Relaxed structures from a DFT study of these cases:
- bulk wurtzite GaN; stress-free
- bulk fluorite-type NiSi2; stress-free
- a shorted capacitor of wurtzite GaN (0001) between Si-ended NiSi2(111) electrodes; 8 cation planes thick, fluorite-type NiSi2 strained to fit the film, abrupt single-domain model

They can include metastable forms, forms that only their symmetry keeps from distorting, and reference structures, such as a clean host or a free molecule. Many lattices were held, and may come from another functional. Learned potentials proposed many of the starting structures, and made any amorphous part.

A periodic stack of film and electrode (32 Ga, 32 N, 9 Ni and 18 Si atoms), relaxed in r2SCAN+rVV10 with its third lattice vector free:
91
Lattice="6.3625 0 0 -3.1813 5.5101 0 1.1034 -1.8122 30.7758" pbc="T T T"
N 3.176 0.042 1.911
N 6.342 -0.031 1.912
N -1.544 2.749 1.911
N 1.597 2.756 1.892
Ga 1.568 0.921 2.558
Ga 4.779 0.921 2.572
Ga 3.202 3.649 2.558
Ga 0.022 3.701 2.556
N 1.59 0.925 4.497
N 4.781 0.925 4.508
N 0.014 3.688 4.496
N 3.194 3.67 4.497
Ga 3.187 0.012 5.153
Ga 6.369 0 5.153
Ga -1.576 2.763 5.152
Ga 1.599 2.762 5.152
N 0.013 0.004 7.09
N 3.193 0.008 7.09
N -1.575 2.763 7.09
N 1.604 2.762 7.089
Ga 1.603 0.926 7.742
Ga 4.786 0.926 7.739
Ga 0.015 3.682 7.743
Ga 3.196 3.679 7.742
N 1.608 0.924 9.68
N 4.789 0.923 9.678
N 0.017 3.677 9.68
N 3.197 3.679 9.68
Ga 0.017 0.007 10.33
Ga 3.199 0.004 10.33
Ga 1.608 2.76 10.334
Ga 4.787 2.76 10.329
N 0.022 0.011 12.268
N 3.204 0 12.268
N 1.61 2.761 12.274
N 4.784 2.761 12.267
Ga 1.619 0.922 12.921
Ga 4.792 0.926 12.918
Ga 0.012 3.674 12.921
Ga 3.199 3.688 12.923
N 1.634 0.912 14.859
N 4.789 0.917 14.855
N -0.002 3.652 14.861
N 3.192 3.697 14.862
Ga 0.026 0.031 15.517
Ga 3.221 -0.026 15.517
Ga 4.757 2.743 15.522
Ga 1.608 2.753 15.49
N 1.607 2.754 17.415
N 3.25 -0.073 17.458
N 0.041 0.086 17.458
N 4.697 2.735 17.467
Ga 1.685 0.927 18.098
Ga -0.015 3.591 18.104
Ga 3.145 3.742 18.101
Ga 4.779 0.913 18.247
Si 5.876 -1.029 20.384
Si 2.54 0.966 20.383
Si -0.414 2.855 20.4
Ni 4.774 0.922 20.937
Ni 1.594 -0.899 21.313
Ni 1.617 2.767 21.421
Si 3.733 -0.867 21.924
Si 0.489 0.926 21.923
Si 3.77 2.727 21.939
Si 4.796 0.909 23.409
Si 1.62 -0.873 23.552
Si 1.684 2.77 23.608
Ni 3.75 -0.903 24.307
Ni 0.514 0.97 24.312
Ni 3.835 2.745 24.344
Si 5.884 -0.915 25.085
Si 2.67 0.935 25.076
Si -0.461 2.796 25.217
Si 3.701 -1.008 26.751
Si 0.504 1.041 26.755
Si 3.885 2.771 26.767
Ni 5.876 -0.904 27.29
Ni 2.69 0.927 27.274
Ni -0.484 2.769 28.048
Si 1.482 -0.625 28.328
Si 4.647 0.675 28.319
Si 1.948 2.753 28.321
N 1.195 -0.124 30.065
N 4.369 0.171 30.059
N -0.477 2.779 30.128
N 2.531 2.767 30.059
Ga 4.215 -1.706 30.746
Ga 2.698 0.936 30.722
Ga -0.35 0.956 30.746
Ga 4.237 3.568 30.748
